Relaxed structures: P4/nmm SrTiN2(001) on F-43m CdS(100)

5 cells of SrTiN2(001) on 4 of CdS(100), with [2-10] along [01-1]; the film is strained by −4.4% and −4.4% in the plane and +4.3% along its normal. The learned potential PET-MAD placed the film on the substrate, for up to three pairs of terminations. DFT then relaxed up to 6 Å on each side of the interface, with the rest of the substrate held and the rest of the film rigid, and the same atoms of each slab alone.

The interface (32 Cd, 60 N, 32 S, 30 Sr and 30 Ti atoms), relaxed in r2SCAN+rVV10:
184
Lattice="0 8.2902 0 -8.2902 0 0 0 0 60.48" pbc="T T F"
Cd -4.143 4.137 7.57
Cd -8.288 8.282 7.57
S -6.468 4.144 7.774
S -1.817 4.143 7.77
S -5.963 8.288 7.77
S -2.323 8.289 7.774
Cd -6.217 2.069 9.261
Cd -2.072 2.071 9.264
Cd -6.217 6.216 9.264
Cd -2.072 6.214 9.261
S -4.145 2.085 10.746
S 0.001 2.061 10.746
S -4.144 6.206 10.746
S 0 6.23 10.746
Cd -4.145 0 12.196
Cd 0 0 12.196
Cd -4.145 4.145 12.196
Cd 0 4.145 12.196
S -6.218 0 13.661
S -2.072 0 13.661
S -6.218 4.145 13.661
S -2.072 4.145 13.661
Cd -6.218 2.072 15.127
Cd -2.072 2.072 15.127
Cd -6.218 6.218 15.127
Cd -2.072 6.218 15.127
S -4.145 2.072 16.592
S 0 2.072 16.592
S -4.145 6.218 16.592
S 0 6.218 16.592
Cd -4.145 0 18.058
Cd 0 0 18.058
Cd -4.145 4.145 18.058
Cd 0 4.145 18.058
S -6.218 0 19.523
S -2.072 0 19.523
S -6.218 4.145 19.523
S -2.072 4.145 19.523
Cd -6.218 2.072 20.989
Cd -2.072 2.072 20.989
Cd -6.218 6.218 20.989
Cd -2.072 6.218 20.989
S -4.145 2.072 22.454
S 0 2.072 22.454
S -4.145 6.218 22.454
S 0 6.218 22.454
Cd -4.145 0 23.92
Cd 0 0 23.92
Cd -4.145 4.145 23.92
Cd 0 4.145 23.92
S -6.231 4.218 25.38
S -2.06 4.213 25.363
S -6.205 8.217 25.38
S -2.085 8.213 25.363
Cd -6.214 2.073 26.707
Cd -2.066 2.067 26.678
Cd -6.227 6.217 27.013
Cd -2.079 6.213 26.968
S -8.288 1.329 28.088
S -4.132 2.809 28.084
S -0.032 5.842 28.447
S -4.129 6.585 28.443
Cd -3.921 0.655 29.175
Cd -0.251 3.48 29.176
Sr -1.126 0.282 30.929
Sr -3.047 3.84 30.935
Sr -6.235 2.062 31.168
N -3.731 1.155 31.337
N -0.448 2.971 31.337
Sr -7.849 5.51 31.41
Sr -4.617 6.906 31.404
N -5.412 4.48 31.547
N -7.055 7.936 31.548
N -2.088 6.208 31.558
Ti -3.72 1.224 33.245
Ti -0.457 2.9 33.245
Ti -5.392 4.503 33.358
Ti -2.089 6.208 33.36
Ti -7.075 7.913 33.359
N -2.089 2.062 33.938
N -5.394 0.422 34.001
N -7.073 3.703 33.999
N -1.232 4.525 34.037
N -6.234 6.207 33.994
N -2.945 7.89 34.038
N -7.916 1.272 34.063
N -4.551 2.853 34.062
N -3.742 5.376 34.11
N -0.435 7.039 34.111
Ti -1.27 0.414 34.745
Ti -6.234 2.062 34.75
Ti -2.907 3.71 34.745
Ti -7.88 5.374 34.757
Ti -4.587 7.041 34.757
N -1.26 0.404 36.596
N -6.234 2.062 36.596
N -2.918 3.72 36.596
N -7.892 5.378 36.596
N -4.576 7.036 36.596
Sr -3.746 1.234 36.781
Sr -0.43 2.892 36.781
Sr -5.404 4.55 36.781
Sr -2.088 6.208 36.781
Sr -7.062 7.866 36.781
Sr -1.258 0.405 39.28
Sr -6.232 2.063 39.28
Sr -2.916 3.721 39.28
Sr -7.891 5.379 39.28
Sr -4.574 7.037 39.28
N -3.746 1.233 39.468
N -0.43 2.891 39.468
N -5.404 4.549 39.468
N -2.088 6.207 39.468
N -7.062 7.865 39.468
Ti -3.746 1.232 41.32
Ti -0.43 2.891 41.32
Ti -5.404 4.549 41.32
Ti -2.088 6.207 41.32
Ti -7.062 7.865 41.32
N -5.404 0.402 42.039
N -7.892 1.231 42.045
N -2.088 2.06 42.039
N -4.576 2.889 42.045
N -7.062 3.718 42.039
N -1.26 4.547 42.045
N -3.746 5.376 42.039
N -6.234 6.205 42.045
N -0.43 7.034 42.039
N -2.918 7.863 42.045
Ti -1.259 0.404 42.765
Ti -6.234 2.062 42.765
Ti -2.917 3.72 42.765
Ti -7.892 5.378 42.765
Ti -4.575 7.036 42.765
N -1.26 0.404 44.618
N -6.234 2.062 44.618
N -2.918 3.72 44.618
N -7.892 5.378 44.618
N -4.576 7.036 44.618
Sr -3.746 1.234 44.803
Sr -0.43 2.892 44.803
Sr -5.404 4.55 44.803
Sr -2.088 6.208 44.803
Sr -7.062 7.866 44.803
Sr -1.258 0.405 47.302
Sr -6.232 2.063 47.302
Sr -2.916 3.721 47.302
Sr -7.891 5.379 47.302
Sr -4.574 7.037 47.302
N -3.746 1.233 47.49
N -0.43 2.891 47.49
N -5.404 4.549 47.49
N -2.088 6.207 47.49
N -7.062 7.865 47.49
Ti -3.746 1.233 49.341
Ti -0.43 2.891 49.341
Ti -5.404 4.549 49.341
Ti -2.088 6.207 49.341
Ti -7.062 7.865 49.341
N -5.405 0.402 50.046
N -7.893 1.231 50.05
N -2.088 2.06 50.046
N -4.577 2.889 50.05
N -7.063 3.718 50.046
N -1.261 4.548 50.05
N -3.747 5.376 50.046
N -6.235 6.205 50.05
N -0.43 7.034 50.046
N -2.919 7.864 50.05
Ti -1.26 0.403 50.774
Ti -6.234 2.061 50.774
Ti -2.918 3.719 50.774
Ti -7.892 5.377 50.774
Ti -4.576 7.035 50.774
N -1.26 0.398 52.615
N -6.234 2.056 52.615
N -2.918 3.714 52.615
N -7.892 5.372 52.615
N -4.576 7.03 52.615
Sr -3.742 1.232 52.915
Sr -0.426 2.89 52.915
Sr -5.4 4.548 52.915
Sr -2.084 6.207 52.915
Sr -7.059 7.864 52.915

The strained slab of P4/nmm SrTiN2(001) alone (60 N, 30 Sr and 30 Ti atoms), relaxed in r2SCAN+rVV10:
120
Lattice="0 8.2902 0 -8.2902 0 0 0 0 35.84" pbc="T T F"
Sr -1.257 0.404 7.134
Sr -6.231 2.062 7.139
Sr -2.916 3.721 7.133
Sr -7.889 5.378 7.132
Sr -4.573 7.037 7.135
N -3.743 1.234 7.357
N -0.429 2.891 7.357
N -5.402 4.55 7.357
N -2.086 6.207 7.357
N -7.06 7.864 7.357
Ti -3.744 1.234 9.195
Ti -0.429 2.892 9.195
Ti -5.402 4.55 9.195
Ti -2.086 6.207 9.195
Ti -7.06 7.865 9.195
N -5.402 0.404 9.914
N -7.889 1.233 9.913
N -2.086 2.063 9.917
N -4.574 2.892 9.915
N -7.061 3.72 9.914
N -1.257 4.55 9.915
N -3.744 5.379 9.914
N -6.231 6.207 9.916
N -0.428 7.036 9.916
N -2.915 7.866 9.915
Ti -1.257 0.405 10.632
Ti -6.231 2.062 10.632
Ti -2.915 3.721 10.632
Ti -7.889 5.378 10.632
Ti -4.573 7.037 10.632
N -1.258 0.404 12.477
N -6.232 2.062 12.477
N -2.916 3.72 12.477
N -7.89 5.378 12.477
N -4.574 7.036 12.477
Sr -3.744 1.234 12.663
Sr -0.428 2.893 12.663
Sr -5.402 4.551 12.663
Sr -2.086 6.208 12.663
Sr -7.06 7.867 12.663
Sr -1.256 0.405 15.162
Sr -6.23 2.063 15.162
Sr -2.914 3.721 15.162
Sr -7.888 5.38 15.162
Sr -4.572 7.038 15.162
N -3.744 1.233 15.349
N -0.428 2.891 15.349
N -5.402 4.549 15.349
N -2.086 6.207 15.349
N -7.06 7.865 15.349
Ti -3.744 1.233 17.201
Ti -0.428 2.891 17.201
Ti -5.402 4.549 17.201
Ti -2.086 6.207 17.201
Ti -7.06 7.865 17.201
N -5.402 0.402 17.921
N -7.89 1.231 17.927
N -2.086 2.06 17.921
N -4.574 2.889 17.927
N -7.06 3.719 17.921
N -1.258 4.548 17.927
N -3.744 5.377 17.921
N -6.232 6.205 17.927
N -0.428 7.035 17.921
N -2.916 7.864 17.927
Ti -1.257 0.404 18.647
Ti -6.231 2.062 18.647
Ti -2.915 3.72 18.647
Ti -7.889 5.378 18.647
Ti -4.573 7.037 18.647
N -1.258 0.404 20.499
N -6.232 2.062 20.499
N -2.916 3.72 20.499
N -7.89 5.378 20.499
N -4.574 7.036 20.499
Sr -3.744 1.234 20.685
Sr -0.428 2.893 20.685
Sr -5.402 4.551 20.685
Sr -2.086 6.208 20.685
Sr -7.06 7.867 20.685
Sr -1.256 0.405 23.184
Sr -6.23 2.063 23.184
Sr -2.914 3.721 23.184
Sr -7.888 5.38 23.184
Sr -4.572 7.038 23.184
N -3.744 1.233 23.372
N -0.428 2.891 23.372
N -5.402 4.549 23.372
N -2.086 6.207 23.372
N -7.06 7.865 23.372
Ti -3.744 1.234 25.223
Ti -0.428 2.892 25.223
Ti -5.402 4.55 25.223
Ti -2.086 6.208 25.223
Ti -7.06 7.866 25.223
N -5.402 0.403 25.928
N -7.891 1.232 25.932
N -2.086 2.061 25.928
N -4.575 2.89 25.932
N -7.06 3.719 25.928
N -1.259 4.548 25.932
N -3.744 5.377 25.928
N -6.233 6.206 25.932
N -0.428 7.035 25.928
N -2.917 7.864 25.932
Ti -1.258 0.403 26.656
Ti -6.232 2.061 26.656
Ti -2.916 3.719 26.656
Ti -7.89 5.377 26.656
Ti -4.574 7.035 26.656
N -1.258 0.399 28.497
N -6.232 2.057 28.497
N -2.916 3.715 28.497
N -7.89 5.373 28.497
N -4.574 7.031 28.497
Sr -3.74 1.233 28.797
Sr -0.424 2.891 28.797
Sr -5.398 4.549 28.797
Sr -2.082 6.207 28.797
Sr -7.056 7.865 28.797

The interface (32 Cd, 60 N, 32 S, 30 Sr and 30 Ti atoms), relaxed in r2SCAN+rVV10:
184
Lattice="0 8.2902 0 -8.2902 0 0 0 0 61.44" pbc="T T F"
S -6.318 4.136 6.536
S -2.173 8.281 6.536
Cd -2.044 1.603 8.282
Cd -6.193 2.537 8.294
Cd -6.189 5.748 8.282
Cd -2.048 6.682 8.294
S -8.282 2.068 9.697
S -4.129 2.076 9.694
S -8.274 6.221 9.694
S -4.137 6.213 9.697
Cd -4.167 0.001 11.165
Cd -4.126 4.144 11.171
Cd -0.021 4.146 11.165
Cd -8.271 8.289 11.171
S -6.218 0 12.623
S -2.072 0 12.623
S -6.218 4.145 12.623
S -2.072 4.145 12.623
Cd -6.218 2.072 14.089
Cd -2.072 2.072 14.089
Cd -6.218 6.218 14.089
Cd -2.072 6.218 14.089
S -4.145 2.072 15.554
S 0 2.072 15.554
S -4.145 6.218 15.554
S 0 6.218 15.554
Cd -4.145 0 17.02
Cd 0 0 17.02
Cd -4.145 4.145 17.02
Cd 0 4.145 17.02
S -6.218 0 18.485
S -2.072 0 18.485
S -6.218 4.145 18.485
S -2.072 4.145 18.485
Cd -6.218 2.072 19.951
Cd -2.072 2.072 19.951
Cd -6.218 6.218 19.951
Cd -2.072 6.218 19.951
S -4.145 2.072 21.417
S 0 2.072 21.417
S -4.145 6.218 21.417
S 0 6.218 21.417
Cd -4.145 0 22.882
Cd 0 0 22.882
Cd -4.145 4.145 22.882
Cd 0 4.145 22.882
S -6.218 0 24.348
S -2.072 0 24.348
S -6.218 4.145 24.348
S -2.072 4.145 24.348
Cd -6.226 2.093 25.802
Cd -2.086 2.055 25.8
Cd -6.207 6.197 25.799
Cd -2.057 6.235 25.799
S -4.156 1.932 27.304
S -0.016 2.249 27.294
S -4.127 6.05 27.289
S -8.274 6.375 27.296
Cd -7.89 0.205 28.661
Cd -3.8 3.962 28.743
Cd -0.335 4.346 28.735
Cd -4.526 8.096 28.658
S -2.068 4.19 30.432
S -6.209 8.28 30.396
Sr -4.587 0.908 33.023
Sr -1.252 2.596 33.023
Sr -2.86 5.864 33.012
Sr -7.818 7.556 33.04
Sr -6.202 4.237 33.138
N -2.058 0.086 33.406
N -7.052 1.772 33.466
N -3.749 3.39 33.459
N -0.368 5.077 33.459
N -5.343 6.697 33.471
Ti -2.058 0.088 35.245
Ti -7.041 1.75 35.285
Ti -3.718 3.4 35.279
Ti -0.396 5.068 35.279
Ti -5.358 6.72 35.288
N -6.201 0.09 36.024
N -0.407 0.914 36.017
N -2.884 1.742 36.008
N -5.374 2.578 36.03
N -7.861 3.407 36.038
N -2.056 4.234 36.019
N -4.541 5.062 36.04
N -7.028 5.892 36.027
N -1.228 6.726 36.009
N -3.704 7.555 36.027
Ti -4.542 0.919 36.724
Ti -1.23 2.575 36.723
Ti -6.201 4.235 36.732
Ti -2.881 5.893 36.724
Ti -7.86 7.551 36.722
N -4.543 0.918 38.574
N -1.227 2.576 38.574
N -6.201 4.234 38.574
N -2.885 5.892 38.574
N -7.859 7.55 38.574
Sr -2.055 0.09 38.759
Sr -7.029 1.748 38.759
Sr -3.713 3.407 38.759
Sr -0.397 5.065 38.759
Sr -5.371 6.723 38.759
Sr -4.542 0.919 41.258
Sr -1.226 2.578 41.258
Sr -6.2 4.236 41.258
Sr -2.884 5.894 41.258
Sr -7.858 7.552 41.258
N -2.056 0.089 41.446
N -7.03 1.747 41.446
N -3.714 3.405 41.446
N -0.398 5.063 41.446
N -5.372 6.721 41.446
Ti -2.056 0.089 43.298
Ti -7.03 1.747 43.298
Ti -3.714 3.405 43.298
Ti -0.398 5.063 43.298
Ti -5.372 6.721 43.298
N -6.202 0.087 44.023
N -0.398 0.916 44.017
N -2.885 1.745 44.023
N -5.372 2.574 44.017
N -7.859 3.403 44.023
N -2.056 4.232 44.017
N -4.543 5.061 44.023
N -7.03 5.891 44.017
N -1.227 6.72 44.023
N -3.714 7.548 44.017
Ti -4.543 0.918 44.744
Ti -1.227 2.576 44.744
Ti -6.201 4.234 44.744
Ti -2.885 5.892 44.744
Ti -7.859 7.551 44.744
N -4.543 0.918 46.596
N -1.227 2.576 46.596
N -6.201 4.234 46.596
N -2.885 5.892 46.596
N -7.859 7.55 46.596
Sr -2.055 0.09 46.782
Sr -7.029 1.748 46.782
Sr -3.713 3.407 46.782
Sr -0.397 5.065 46.782
Sr -5.371 6.723 46.782
Sr -4.542 0.919 49.281
Sr -1.226 2.578 49.281
Sr -6.2 4.236 49.281
Sr -2.884 5.894 49.281
Sr -7.858 7.552 49.281
N -2.056 0.089 49.468
N -7.03 1.747 49.468
N -3.714 3.405 49.468
N -0.398 5.063 49.468
N -5.372 6.721 49.468
Ti -2.056 0.09 51.32
Ti -7.03 1.748 51.32
Ti -3.714 3.406 51.32
Ti -0.398 5.064 51.32
Ti -5.372 6.722 51.32
N -6.202 0.088 52.028
N -0.398 0.917 52.025
N -2.886 1.746 52.028
N -5.372 2.575 52.025
N -7.861 3.404 52.028
N -2.056 4.233 52.025
N -4.545 5.062 52.028
N -7.03 5.891 52.025
N -1.228 6.72 52.028
N -3.714 7.549 52.025
Ti -4.544 0.917 52.753
Ti -1.228 2.575 52.753
Ti -6.202 4.233 52.753
Ti -2.886 5.891 52.753
Ti -7.86 7.549 52.753
N -4.544 0.913 54.593
N -1.228 2.571 54.593
N -6.202 4.229 54.593
N -2.886 5.887 54.593
N -7.86 7.545 54.593
Sr -2.052 0.089 54.894
Sr -7.026 1.747 54.894
Sr -3.71 3.405 54.894
Sr -0.394 5.063 54.894
Sr -5.368 6.721 54.894
